Relaxed structures from a DFT study of SiH2N(CH3)2 adsorbed on Si-terminated CoSi2(111)

They can include metastable forms and reference structures, such as a clean host or a free molecule. Learned potentials proposed many of the starting structures, and made any amorphous part.

A slab (C2Co36H8NSi73), relaxed in rev-vdW-DF2 with the first 54 atoms held:
120
Lattice="11.3475 0 0 -5.6737 9.8272 0 0 0 27.5" pbc="T T F"
Si 0 2.184 6
Si 3.783 2.184 6
Si 7.565 2.184 6
Si -1.891 5.46 6
Si 1.891 5.46 6
Si 5.674 5.46 6
Si -3.782 8.735 6
Si 0 8.735 6
Si 3.783 8.735 6
Co 1.891 1.092 6.772
Co 5.674 1.092 6.772
Co 9.456 1.092 6.772
Co 0 4.368 6.772
Co 3.783 4.368 6.772
Co 7.565 4.368 6.772
Co -1.891 7.643 6.772
Co 1.891 7.643 6.772
Co 5.674 7.643 6.772
Si 0 0 7.544
Si 3.783 0 7.544
Si 7.565 0 7.544
Si -1.891 3.276 7.544
Si 1.891 3.276 7.544
Si 5.674 3.276 7.544
Si -3.783 6.552 7.544
Si 0 6.552 7.544
Si 3.783 6.552 7.544
Si 1.891 1.092 9.088
Si 5.674 1.092 9.088
Si 9.456 1.092 9.088
Si 0 4.368 9.088
Si 3.783 4.368 9.088
Si 7.565 4.368 9.088
Si -1.891 7.643 9.088
Si 1.891 7.643 9.088
Si 5.674 7.643 9.088
Co 0 0 9.861
Co 3.783 0 9.861
Co 7.565 0 9.861
Co -1.891 3.276 9.861
Co 1.891 3.276 9.861
Co 5.674 3.276 9.861
Co -3.783 6.552 9.861
Co 0 6.552 9.861
Co 3.783 6.552 9.861
Si 0 2.184 10.633
Si 3.783 2.184 10.633
Si 7.565 2.184 10.633
Si -1.891 5.46 10.633
Si 1.891 5.46 10.633
Si 5.674 5.46 10.633
Si -3.782 8.735 10.633
Si 0 8.735 10.633
Si 3.783 8.735 10.633
Si -1.866 3.262 12.186
Si 1.922 3.262 12.19
Si 5.698 3.257 12.186
Si -3.765 6.523 12.196
Si 0.049 6.534 12.195
Si 3.813 6.53 12.193
Si -5.646 9.808 12.19
Si -1.859 9.819 12.196
Si 1.921 9.81 12.188
Co 0.02 2.17 12.927
Co 7.588 2.167 12.93
Co -1.855 5.45 12.924
Co -3.757 8.714 12.93
Co 0.034 8.722 12.936
Co 3.808 8.718 12.934
Co 3.806 2.182 12.954
Co 1.935 5.438 12.956
Co 5.682 5.431 12.963
Si 1.91 1.08 13.693
Si 5.696 1.088 13.711
Si 9.475 1.076 13.7
Si 0.026 4.355 13.708
Si 7.588 4.353 13.685
Si -1.864 7.635 13.7
Si 1.917 7.63 13.721
Si 5.692 7.625 13.712
Si 3.807 4.348 13.785
Si -0.006 2.164 15.227
Si 7.6 2.171 15.243
Si -1.853 5.46 15.231
Si -3.765 8.724 15.244
Si 3.805 8.729 15.244
Si 3.802 2.179 15.274
Si 1.931 5.441 15.271
Si 5.673 5.418 15.295
Si 0.034 8.74 15.251
Co 1.895 1.079 15.983
Co 5.694 1.111 16.015
Co 9.475 1.076 16.008
Co 0.02 4.364 16.014
Co 7.606 4.368 15.965
Co -1.858 7.647 16.003
Co 1.915 7.626 16.031
Co 5.689 7.622 16.013
Co 3.8 4.324 16.218
Si -3.744 6.556 16.631
Si 3.794 0.002 16.666
Si 1.831 3.23 16.651
Si -1.878 3.269 16.678
Si 0.008 6.55 16.691
Si 3.799 6.579 16.697
Si -5.66 9.813 16.693
Si 1.903 9.822 16.69
Si 5.802 3.268 16.802
Si 3.785 3.859 18.452
N 5.622 3.484 18.747
H 6.027 5.573 18.762
H 3.215 2.578 18.994
H 5.443 1.404 19.128
H 7.402 4.537 19.246
C 6.312 4.668 19.316
H 7.035 2.11 19.524
C 5.947 2.281 19.55
H 3.48 4.911 19.478
H 6.011 4.788 20.368
H 5.622 2.434 20.591

A slab (C2Co36H8NSi73), relaxed in rev-vdW-DF2 with the first 54 atoms held:
120
Lattice="11.3475 0 0 -5.6737 9.8272 0 0 0 27.5" pbc="T T F"
Si 0 2.184 6
Si 3.783 2.184 6
Si 7.565 2.184 6
Si -1.891 5.46 6
Si 1.891 5.46 6
Si 5.674 5.46 6
Si -3.782 8.735 6
Si 0 8.735 6
Si 3.783 8.735 6
Co 1.891 1.092 6.772
Co 5.674 1.092 6.772
Co 9.456 1.092 6.772
Co 0 4.368 6.772
Co 3.783 4.368 6.772
Co 7.565 4.368 6.772
Co -1.891 7.643 6.772
Co 1.891 7.643 6.772
Co 5.674 7.643 6.772
Si 0 0 7.544
Si 3.783 0 7.544
Si 7.565 0 7.544
Si -1.891 3.276 7.544
Si 1.891 3.276 7.544
Si 5.674 3.276 7.544
Si -3.783 6.552 7.544
Si 0 6.552 7.544
Si 3.783 6.552 7.544
Si 1.891 1.092 9.088
Si 5.674 1.092 9.088
Si 9.456 1.092 9.088
Si 0 4.368 9.088
Si 3.783 4.368 9.088
Si 7.565 4.368 9.088
Si -1.891 7.643 9.088
Si 1.891 7.643 9.088
Si 5.674 7.643 9.088
Co 0 0 9.861
Co 3.783 0 9.861
Co 7.565 0 9.861
Co -1.891 3.276 9.861
Co 1.891 3.276 9.861
Co 5.674 3.276 9.861
Co -3.783 6.552 9.861
Co 0 6.552 9.861
Co 3.783 6.552 9.861
Si 0 2.184 10.633
Si 3.783 2.184 10.633
Si 7.565 2.184 10.633
Si -1.891 5.46 10.633
Si 1.891 5.46 10.633
Si 5.674 5.46 10.633
Si -3.782 8.735 10.633
Si 0 8.735 10.633
Si 3.783 8.735 10.633
Si 5.692 3.248 12.196
Si -1.842 3.258 12.195
Si 1.922 3.255 12.193
Si -3.75 6.544 12.196
Si 0.03 6.534 12.187
Si 3.81 6.533 12.19
Si -5.643 9.813 12.19
Si -1.867 9.809 12.186
Si 1.917 9.813 12.186
Co 7.602 2.174 12.924
Co -1.857 5.446 12.936
Co 1.917 5.442 12.933
Co 5.7 5.438 12.93
Co 0.024 8.718 12.93
Co 3.803 8.722 12.927
Co 0.044 2.162 12.956
Co 3.792 2.156 12.963
Co -3.758 8.733 12.954
Si 5.697 1.077 13.685
Si 9.483 1.079 13.708
Si 3.801 4.349 13.712
Si 0.026 4.354 13.721
Si 7.592 4.359 13.7
Si -1.869 7.639 13.711
Si 1.91 7.628 13.7
Si 5.693 7.631 13.693
Si 1.917 1.072 13.784
Si 7.604 2.183 15.231
Si 5.692 5.448 15.244
Si 1.914 5.453 15.244
Si 0.036 8.722 15.243
Si 3.778 8.715 15.227
Si 3.783 2.142 15.295
Si 0.04 2.166 15.27
Si -1.856 5.464 15.251
Si -3.762 8.731 15.274
Co 5.716 1.091 15.965
Co 9.478 1.088 16.015
Co 3.798 4.346 16.013
Co 0.024 4.35 16.031
Co 7.599 4.371 16.003
Co 1.911 7.627 16.008
Co 5.679 7.631 15.984
Co -1.87 7.662 16.014
Co 1.909 1.049 16.218
Si 5.713 3.28 16.63
Si -1.882 3.274 16.691
Si 1.909 3.303 16.697
Si 0.013 6.546 16.69
Si 3.797 6.537 16.693
Si -3.769 6.553 16.665
Si 1.905 9.82 16.678
Si 5.615 9.781 16.651
Si -1.762 9.818 16.801
Si 1.895 0.592 18.453
N 3.73 0.207 18.746
H 4.144 2.295 18.769
H -4.356 9.144 19
H -2.135 7.955 19.124
H 5.516 1.252 19.243
C 4.427 1.386 19.318
H 1.597 1.647 19.478
H -0.539 8.652 19.525
C -1.627 8.828 19.548
H 4.13 1.502 20.372
H -1.953 8.981 20.589
